Relaxed structures: Pm-3n Nb3Pt(100) on I-42d MgGeP2(001)

5 cells of Nb3Pt(100) on 4 of MgGeP2(001), with [02-1] along [100]; the film is strained by −0.4% and −0.4% in the plane and +0.5% along its normal. The learned potential PET-MAD placed the film on the substrate, for up to three pairs of terminations. DFT then relaxed up to 6 Å on each side of the interface, with the rest of the substrate held and the rest of the film rigid, and the same atoms of each slab alone.

The interface (28 Ge, 28 Mg, 75 Nb, 56 P and 25 Pt atoms), relaxed in r2SCAN+rVV10:
212
Lattice="11.4915 0 0 0 11.4915 0 0 0 43.2" pbc="T T F"
P 1.785 5.027 6.661
P 7.531 5.027 6.661
P 1.785 10.773 6.661
P 7.531 10.773 6.661
Mg 2.581 3.058 7.952
Mg 8.327 3.058 7.952
Mg 2.581 8.804 7.952
Mg 8.327 8.804 7.952
Ge 0.434 5.415 8.304
Ge 6.18 5.415 8.304
Ge 0.434 11.16 8.304
Ge 6.18 11.16 8.304
P 4.481 4.212 9.34
P 10.226 4.212 9.34
P 4.481 9.957 9.34
P 10.226 9.957 9.34
P 1.267 1.48 9.444
P 7.013 1.48 9.444
P 1.267 7.225 9.444
P 7.013 7.225 9.444
Mg 2.942 0.008 10.689
Mg 8.687 0.008 10.689
Mg 2.942 5.753 10.689
Mg 8.687 5.753 10.689
Ge 5.731 2.866 10.802
Ge 11.476 2.866 10.802
Ge 5.731 8.612 10.802
Ge 11.476 8.612 10.802
P 4.308 1.596 12.102
P 10.054 1.596 12.102
P 1.465 4.161 12.053
P 7.21 4.161 12.053
P 4.308 7.342 12.102
P 10.054 7.342 12.102
P 1.465 9.907 12.053
P 7.21 9.907 12.053
Mg 0 0 13.403
Mg 5.746 0 13.403
Ge 2.873 2.873 13.403
Ge 8.619 2.873 13.403
Mg 0 5.746 13.403
Mg 5.746 5.746 13.403
Ge 2.873 8.619 13.403
Ge 8.619 8.619 13.403
P 1.61 1.436 14.726
P 7.356 1.436 14.726
P 4.136 4.309 14.726
P 9.882 4.309 14.726
P 1.61 7.182 14.726
P 7.356 7.182 14.726
P 4.136 10.055 14.726
P 9.882 10.055 14.726
Ge 2.873 0 16.05
Ge 8.619 0 16.05
Mg 0 2.873 16.05
Mg 5.746 2.873 16.05
Ge 2.873 5.746 16.05
Ge 8.619 5.746 16.05
Mg 0 8.619 16.05
Mg 5.746 8.619 16.05
P 4.309 1.263 17.373
P 10.055 1.263 17.373
P 1.436 4.483 17.373
P 7.182 4.483 17.373
P 4.309 7.009 17.373
P 10.055 7.009 17.373
P 1.436 10.228 17.373
P 7.182 10.228 17.373
Ge 0 0 18.697
Ge 5.746 0 18.697
Mg 2.873 2.873 18.697
Mg 8.619 2.873 18.697
Ge 0 5.746 18.697
Ge 5.746 5.746 18.697
Mg 2.873 8.619 18.697
Mg 8.619 8.619 18.697
P 7.047 1.424 19.9
P 1.407 1.265 20.006
P 10.217 10.062 19.969
P 4.497 4.339 20.116
P 10.319 4.295 20.142
P 1.208 7.175 20.097
P 7.026 7.179 20.104
P 4.45 10.082 20.052
Mg 8.671 0.091 21.29
Ge 5.725 2.64 21.284
Ge 0.168 2.699 21.315
Mg 2.817 5.763 21.416
Ge 5.822 8.816 21.433
Ge 0.271 8.997 21.39
Mg 8.671 5.735 21.538
Mg 2.502 11.048 21.585
Mg 5.766 5.896 21.993
P 4.149 1.375 22.371
Mg 0.121 5.893 22.488
P 9.976 7.757 22.478
P 3.917 7.897 22.531
P 7.133 3.962 22.64
P 9.999 1.767 22.65
P 1.536 3.893 22.841
P 7.209 10.195 22.76
Ge 3.638 3.082 23.873
Ge 9.1 9.224 24.033
Mg 5.081 11.118 23.986
Mg 11.015 11.332 23.964
P 2.095 10.713 24.152
Ge 4.523 6.464 24.273
P 6.649 1.889 24.409
Ge 8.826 4.352 24.402
Nb 11.203 2.909 24.478
P 7.147 6.757 24.555
P 1.387 6.722 24.672
Nb 5.79 4.237 24.914
Nb 10.041 6.781 24.993
Nb 3.151 8.683 25.023
Nb 7.844 11.33 25.131
P 1.75 1.818 25.317
Nb 3.259 0.189 26.415
Nb 7.904 8.391 26.429
Pt 10.138 0.921 26.505
Nb 7.856 2.591 26.491
Pt 3.34 3.274 26.511
Nb 0.886 4.985 26.498
Nb 3.217 6.073 26.509
Nb 10.14 9.594 26.458
Pt 5.593 10.079 26.526
Nb 0.952 10.689 26.475
Nb 5.533 1.464 26.593
Pt 7.851 5.523 26.551
Nb 5.558 7.294 26.574
Pt 0.881 7.927 26.616
Nb 10.104 3.845 26.733
Nb 0.936 2.139 27.643
Nb 5.57 4.377 27.708
Nb 10.143 6.673 27.735
Nb 3.237 8.958 27.742
Nb 7.837 11.26 27.736
Nb 3.791 2.028 29.028
Nb 2.676 4.337 29.046
Nb 1.52 6.651 29.014
Nb 7.258 6.672 29.038
Pt 9.002 8.964 29.042
Pt 2.09 11.265 29.022
Nb 10.718 11.272 29.03
Nb 9.57 2.041 29.071
Pt 6.694 2.075 29.08
Nb 8.416 4.368 29.069
Pt 4.396 6.65 29.099
Nb 0.37 8.987 29.105
Nb 6.133 8.959 29.064
Nb 4.966 11.253 29.051
Pt 11.341 4.369 29.151
Nb 5.537 4.343 30.347
Nb 3.241 8.961 30.349
Nb 0.955 2.037 30.367
Nb 10.127 6.678 30.364
Nb 7.846 11.26 30.361
Nb 3.246 0.345 31.638
Pt 10.141 0.92 31.64
Nb 5.544 1.494 31.639
Nb 7.843 2.643 31.638
Pt 3.246 3.218 31.64
Nb 10.14 3.793 31.639
Nb 0.948 4.941 31.638
Pt 7.843 5.516 31.64
Nb 3.245 6.091 31.639
Nb 5.544 7.24 31.638
Pt 0.948 7.815 31.64
Nb 7.842 8.389 31.639
Nb 10.141 9.538 31.638
Pt 5.544 10.113 31.64
Nb 0.947 10.688 31.639
Nb 0.942 2.068 32.984
Nb 5.538 4.366 32.984
Nb 10.135 6.665 32.984
Nb 3.24 8.963 32.984
Nb 7.837 11.261 32.984
Nb 3.812 2.063 34.178
Pt 6.689 2.067 34.17
Nb 9.558 2.069 34.179
Nb 2.663 4.367 34.179
Nb 8.409 4.362 34.178
Pt 11.285 4.366 34.17
Nb 1.514 6.66 34.178
Pt 4.39 6.664 34.17
Nb 7.26 6.666 34.179
Nb 0.365 8.964 34.179
Nb 6.111 8.958 34.178
Pt 8.987 8.962 34.17
Pt 2.092 11.261 34.17
Nb 4.962 11.262 34.179
Nb 10.707 11.256 34.178
Nb 0.935 2.063 35.653
Nb 5.531 4.361 35.653
Nb 10.128 6.659 35.653
Nb 3.233 8.957 35.653
Nb 7.83 11.256 35.653
Pt 10.128 0.912 36.615
Pt 3.233 3.21 36.615
Pt 7.83 5.508 36.615
Pt 0.935 7.807 36.615
Pt 5.531 10.105 36.615
Nb 3.22 0.332 36.661
Nb 5.567 1.511 36.664
Nb 7.817 2.631 36.661
Nb 10.164 3.809 36.664
Nb 0.922 4.929 36.661
Nb 3.269 6.107 36.664
Nb 5.519 7.227 36.661
Nb 7.866 8.406 36.664
Nb 10.115 9.525 36.661
Nb 0.971 10.704 36.664

The strained slab of Pm-3n Nb3Pt(100) alone (75 Nb and 25 Pt atoms), relaxed in r2SCAN+rVV10:
100
Lattice="11.4915 0 0 0 11.4915 0 0 0 25.6" pbc="T T F"
Nb 0.737 1.889 7.114
Nb 5.334 4.186 7.114
Nb 9.93 6.486 7.114
Nb 3.036 8.783 7.114
Nb 7.632 11.082 7.114
Pt 9.934 0.741 8.16
Pt 3.038 3.039 8.16
Pt 7.635 5.337 8.16
Pt 0.74 7.636 8.16
Pt 5.337 9.934 8.159
Nb 3.02 0.146 8.316
Nb 5.371 1.343 8.317
Nb 7.617 2.445 8.317
Nb 9.968 3.642 8.318
Nb 0.722 4.743 8.317
Nb 3.073 5.939 8.318
Nb 5.319 7.041 8.316
Nb 7.669 8.239 8.318
Nb 9.915 9.339 8.316
Nb 0.775 10.537 8.319
Nb 0.746 1.893 9.567
Nb 5.343 4.191 9.567
Nb 9.938 6.489 9.567
Nb 3.044 8.787 9.567
Nb 7.641 11.086 9.567
Nb 3.624 1.887 10.797
Nb 9.365 1.902 10.799
Nb 2.47 4.2 10.798
Nb 8.22 4.185 10.798
Nb 1.325 6.483 10.798
Nb 7.066 6.498 10.799
Nb 0.172 8.796 10.798
Nb 5.922 8.782 10.797
Nb 4.768 11.095 10.798
Nb 10.519 11.08 10.798
Pt 6.494 1.895 10.882
Pt 11.091 4.192 10.882
Pt 4.196 6.491 10.882
Pt 8.793 8.789 10.882
Pt 1.898 11.087 10.882
Nb 0.748 1.893 12.17
Nb 5.344 4.193 12.169
Nb 9.941 6.49 12.17
Nb 3.046 8.789 12.169
Nb 7.642 11.088 12.169
Nb 3.047 0.169 13.415
Pt 9.942 0.745 13.416
Nb 5.345 1.319 13.416
Nb 7.643 2.468 13.415
Pt 3.047 3.043 13.416
Nb 9.941 3.617 13.416
Nb 0.749 4.766 13.415
Pt 7.644 5.341 13.416
Nb 3.046 5.916 13.416
Nb 5.345 7.064 13.415
Pt 0.749 7.639 13.416
Nb 7.643 8.214 13.416
Nb 9.942 9.363 13.415
Pt 5.345 9.938 13.416
Nb 0.748 10.512 13.416
Nb 0.743 1.893 14.761
Nb 5.34 4.191 14.761
Nb 9.936 6.489 14.761
Nb 3.041 8.788 14.761
Nb 7.638 11.086 14.761
Pt 6.49 1.892 15.947
Pt 11.086 4.19 15.947
Pt 4.191 6.489 15.947
Pt 8.788 8.787 15.947
Pt 1.893 11.085 15.947
Nb 3.613 1.888 15.955
Nb 9.359 1.894 15.956
Nb 2.464 4.192 15.956
Nb 8.21 4.186 15.955
Nb 1.315 6.485 15.955
Nb 7.061 6.49 15.956
Nb 0.166 8.789 15.956
Nb 5.912 8.783 15.955
Nb 4.763 11.087 15.956
Nb 10.508 11.081 15.955
Nb 0.736 1.887 17.43
Nb 5.332 4.186 17.43
Nb 9.929 6.484 17.43
Nb 3.034 8.782 17.43
Nb 7.631 11.081 17.43
Nb 3.021 0.157 18.438
Pt 9.929 0.737 18.392
Nb 5.368 1.336 18.441
Nb 7.618 2.455 18.438
Pt 3.034 3.035 18.392
Nb 9.965 3.634 18.441
Nb 0.723 4.754 18.438
Pt 7.63 5.333 18.392
Nb 3.07 5.932 18.441
Nb 5.319 7.052 18.438
Pt 0.736 7.631 18.392
Nb 7.667 8.23 18.441
Nb 9.916 9.35 18.438
Pt 5.332 9.93 18.392
Nb 0.772 10.529 18.441

The interface (28 Ge, 28 Mg, 75 Nb, 56 P and 25 Pt atoms), relaxed in r2SCAN+rVV10:
212
Lattice="11.4915 0 0 0 11.4915 0 0 0 44.8" pbc="T T F"
P 1.785 5.027 7.059
P 7.531 5.027 7.059
P 1.785 10.773 7.059
P 7.531 10.773 7.059
Mg 2.581 3.058 8.35
Mg 8.327 3.058 8.35
Mg 2.581 8.804 8.35
Mg 8.327 8.804 8.35
Ge 0.434 5.415 8.702
Ge 6.18 5.415 8.702
Ge 0.434 11.16 8.702
Ge 6.18 11.16 8.702
P 4.481 4.212 9.738
P 10.226 4.212 9.738
P 4.481 9.957 9.738
P 10.226 9.957 9.738
P 1.267 1.48 9.842
P 7.013 1.48 9.842
P 1.267 7.225 9.842
P 7.013 7.225 9.842
Mg 2.942 0.008 11.086
Mg 8.687 0.008 11.086
Mg 2.942 5.753 11.086
Mg 8.687 5.753 11.086
Ge 5.731 2.866 11.2
Ge 11.476 2.866 11.2
Ge 5.731 8.612 11.2
Ge 11.476 8.612 11.2
P 4.308 1.596 12.5
P 10.054 1.596 12.5
P 1.465 4.161 12.451
P 7.21 4.161 12.451
P 4.308 7.342 12.5
P 10.054 7.342 12.5
P 1.465 9.907 12.451
P 7.21 9.907 12.451
Mg 0 0 13.8
Mg 5.746 0 13.8
Ge 2.873 2.873 13.8
Ge 8.619 2.873 13.8
Mg 0 5.746 13.8
Mg 5.746 5.746 13.8
Ge 2.873 8.619 13.8
Ge 8.619 8.619 13.8
P 1.61 1.436 15.124
P 7.356 1.436 15.124
P 4.136 4.309 15.124
P 9.882 4.309 15.124
P 1.61 7.182 15.124
P 7.356 7.182 15.124
P 4.136 10.055 15.124
P 9.882 10.055 15.124
Ge 2.873 0 16.447
Ge 8.619 0 16.447
Mg 0 2.873 16.447
Mg 5.746 2.873 16.447
Ge 2.873 5.746 16.447
Ge 8.619 5.746 16.447
Mg 0 8.619 16.447
Mg 5.746 8.619 16.447
P 4.309 1.263 17.771
P 10.055 1.263 17.771
P 1.436 4.483 17.771
P 7.182 4.483 17.771
P 4.309 7.009 17.771
P 10.055 7.009 17.771
P 1.436 10.228 17.771
P 7.182 10.228 17.771
Ge 0 0 19.094
Ge 5.746 0 19.094
Mg 2.873 2.873 19.094
Mg 8.619 2.873 19.094
Ge 0 5.746 19.094
Ge 5.746 5.746 19.094
Mg 2.873 8.619 19.094
Mg 8.619 8.619 19.094
P 6.906 1.541 20.242
P 6.95 7.202 20.345
P 1.352 1.399 20.449
P 10.287 4.297 20.399
P 10.375 9.976 20.399
P 4.352 4.393 20.519
P 1.385 7.142 20.503
P 4.423 10.057 20.487
Mg 8.574 0.018 21.187
Mg 8.523 5.712 21.573
Ge 5.686 2.846 21.661
Ge 0.085 2.875 21.715
Ge 5.682 8.519 21.771
Ge 0.183 8.637 21.858
Mg 2.913 0.023 21.966
Mg 2.811 5.811 22.156
P 9.763 1.75 22.517
P 7.25 9.968 22.607
P 9.871 7.492 22.651
P 7.019 4.199 22.904
P 4.615 1.523 23.334
P 1.498 3.88 23.352
P 1.367 10.115 23.503
P 4.285 7.5 23.59
Mg 10.372 11.287 23.898
Ge 8.729 8.937 24.039
Ge 8.7 3.107 24.057
Mg 5.719 10.875 24.207
Ge 2.612 2.093 24.415
P 1.21 6.564 24.552
P 7.198 6.841 24.572
Mg 5.321 4.534 24.753
Mg 9.994 6.268 24.77
Ge 2.978 9.03 25.01
P 7.713 0.885 25.093
P 11.49 1.841 25.308
Nb 0.717 4.54 25.838
Nb 5.183 7.319 26.045
Nb 5.265 1.6 26.137
Nb 0.695 10.735 26.101
Nb 3.039 0.298 26.383
Nb 9.914 3.72 26.397
Nb 2.861 6.08 26.434
Nb 9.894 9.529 26.429
Pt 9.725 0.816 26.547
Pt 7.605 5.549 26.507
Pt 0.517 7.785 26.46
Nb 7.547 8.414 26.488
Nb 7.51 2.812 26.591
Pt 3.102 3.299 26.559
Pt 5.147 10.084 26.578
Nb 7.464 11.223 27.489
Nb 0.682 2.024 27.647
Nb 5.262 4.495 27.608
Nb 9.905 6.623 27.621
Nb 2.864 8.901 27.626
Nb 3.538 2.059 28.937
Pt 6.364 2.062 28.935
Pt 11.041 4.367 28.945
Nb 1.224 6.657 28.936
Pt 4.146 6.716 28.93
Nb 6.976 6.693 28.945
Pt 1.788 11.227 28.898
Nb 9.296 2.085 28.98
Nb 2.357 4.375 28.982
Nb 8.135 4.393 29.026
Nb 0.085 8.976 28.983
Nb 5.81 8.971 29.007
Pt 8.714 9.002 28.969
Nb 4.665 11.274 28.988
Nb 10.432 11.27 28.965
Nb 0.686 2.05 30.215
Nb 5.245 4.378 30.208
Nb 9.848 6.669 30.201
Nb 2.946 8.957 30.208
Nb 7.551 11.275 30.163
Nb 2.958 0.348 31.535
Pt 9.852 0.924 31.534
Nb 5.256 1.498 31.535
Nb 7.555 2.646 31.535
Pt 2.957 3.222 31.534
Nb 9.853 3.797 31.535
Nb 0.66 4.945 31.535
Pt 7.553 5.52 31.534
Nb 2.958 6.095 31.535
Nb 5.256 7.243 31.535
Pt 0.659 7.819 31.534
Nb 7.555 8.393 31.535
Nb 9.853 9.541 31.535
Pt 5.255 10.117 31.534
Nb 0.66 10.692 31.535
Nb 0.658 2.073 32.784
Nb 5.255 4.371 32.784
Nb 9.852 6.669 32.784
Nb 2.957 8.968 32.784
Nb 7.553 11.266 32.784
Nb 3.534 2.074 34.134
Pt 6.406 2.073 34.082
Nb 9.279 2.07 34.139
Nb 2.384 4.368 34.139
Nb 8.13 4.372 34.134
Pt 11.002 4.372 34.082
Nb 1.236 6.67 34.134
Pt 4.108 6.67 34.082
Nb 6.981 6.667 34.139
Nb 0.086 8.965 34.139
Nb 5.832 8.969 34.134
Pt 8.704 8.968 34.082
Pt 1.809 11.266 34.082
Nb 4.683 11.263 34.139
Nb 10.429 11.267 34.134
Nb 0.665 2.071 35.381
Nb 5.261 4.369 35.381
Nb 9.858 6.668 35.381
Nb 2.963 8.966 35.381
Nb 7.56 11.264 35.381
Nb 2.944 0.333 36.607
Nb 5.278 1.499 36.608
Nb 7.541 2.632 36.607
Nb 9.875 3.798 36.608
Nb 0.646 4.93 36.607
Nb 2.98 6.096 36.608
Nb 5.242 7.228 36.607
Nb 7.576 8.394 36.608
Nb 9.839 9.527 36.607
Nb 0.681 10.693 36.608
Pt 9.86 0.92 36.708
Pt 2.965 3.218 36.708
Pt 7.562 5.516 36.708
Pt 0.667 7.815 36.708
Pt 5.264 10.113 36.708
Nb 0.673 2.064 37.811
Nb 5.27 4.362 37.811
Nb 9.866 6.66 37.811
Nb 2.971 8.959 37.811
Nb 7.568 11.257 37.811

The strained slab of Pm-3n Nb3Pt(100) alone (75 Nb and 25 Pt atoms), relaxed in r2SCAN+rVV10:
100
Lattice="11.4915 0 0 0 11.4915 0 0 0 25.6" pbc="T T F"
Nb 2.973 0.368 7.105
Nb 5.292 1.52 7.104
Nb 7.569 2.667 7.106
Nb 9.889 3.818 7.104
Nb 0.674 4.965 7.106
Nb 2.994 6.116 7.104
Nb 5.271 7.263 7.106
Nb 7.59 8.414 7.104
Nb 9.867 9.562 7.106
Nb 0.695 10.713 7.104
Pt 9.878 0.944 7.234
Pt 2.983 3.242 7.234
Pt 7.579 5.54 7.234
Pt 0.684 7.839 7.234
Pt 5.281 10.137 7.234
Nb 0.684 2.092 8.132
Nb 5.281 4.391 8.132
Nb 9.877 6.689 8.132
Nb 2.983 8.987 8.132
Nb 7.579 11.286 8.132
Nb 3.569 2.081 9.649
Pt 6.43 2.092 9.579
Nb 9.291 2.104 9.649
Nb 2.396 4.403 9.649
Nb 8.165 4.379 9.649
Pt 11.027 4.39 9.579
Nb 1.271 6.678 9.649
Pt 4.132 6.688 9.579
Nb 6.993 6.701 9.649
Nb 0.098 8.999 9.649
Nb 5.867 8.976 9.649
Pt 8.729 8.986 9.579
Pt 1.834 11.285 9.579
Nb 4.695 11.298 9.649
Nb 10.464 11.274 9.649
Nb 0.685 2.092 10.82
Nb 5.281 4.39 10.82
Nb 9.878 6.688 10.82
Nb 2.983 8.987 10.82
Nb 7.58 11.285 10.82
Nb 2.983 0.368 12.178
Pt 9.877 0.944 12.177
Nb 5.281 1.518 12.178
Nb 7.58 2.666 12.178
Pt 2.982 3.242 12.177
Nb 9.878 3.817 12.178
Nb 0.685 4.965 12.178
Pt 7.578 5.54 12.177
Nb 2.983 6.115 12.178
Nb 5.281 7.263 12.178
Pt 0.683 7.839 12.177
Nb 7.58 8.413 12.178
Nb 9.878 9.561 12.178
Pt 5.28 10.137 12.177
Nb 0.685 10.712 12.178
Nb 0.683 2.093 13.427
Nb 5.28 4.391 13.427
Nb 9.877 6.689 13.427
Nb 2.982 8.988 13.427
Nb 7.578 11.286 13.427
Pt 6.431 2.093 14.725
Pt 11.027 4.391 14.725
Pt 4.133 6.69 14.725
Pt 8.729 8.988 14.725
Pt 1.834 11.286 14.725
Nb 3.559 2.094 14.777
Nb 9.304 2.09 14.782
Nb 2.409 4.388 14.782
Nb 8.155 4.392 14.777
Nb 1.26 6.69 14.777
Nb 7.006 6.686 14.782
Nb 0.111 8.985 14.782
Nb 5.857 8.989 14.777
Nb 4.707 11.283 14.782
Nb 10.454 11.287 14.777
Nb 0.69 2.091 16.024
Nb 5.286 4.389 16.024
Nb 9.883 6.688 16.024
Nb 2.988 8.986 16.024
Nb 7.585 11.284 16.024
Nb 2.969 0.353 17.25
Nb 7.566 2.652 17.25
Nb 0.671 4.95 17.25
Nb 5.267 7.248 17.25
Nb 9.864 9.546 17.25
Nb 5.303 1.519 17.251
Nb 9.899 3.818 17.251
Nb 3.005 6.116 17.251
Nb 7.601 8.414 17.251
Nb 0.706 10.713 17.251
Pt 9.885 0.94 17.351
Pt 2.99 3.238 17.351
Pt 7.587 5.536 17.351
Pt 0.692 7.835 17.351
Pt 5.289 10.133 17.351
Nb 0.698 2.084 18.454
Nb 5.295 4.382 18.454
Nb 9.891 6.68 18.454
Nb 2.996 8.979 18.454
Nb 7.593 11.277 18.454
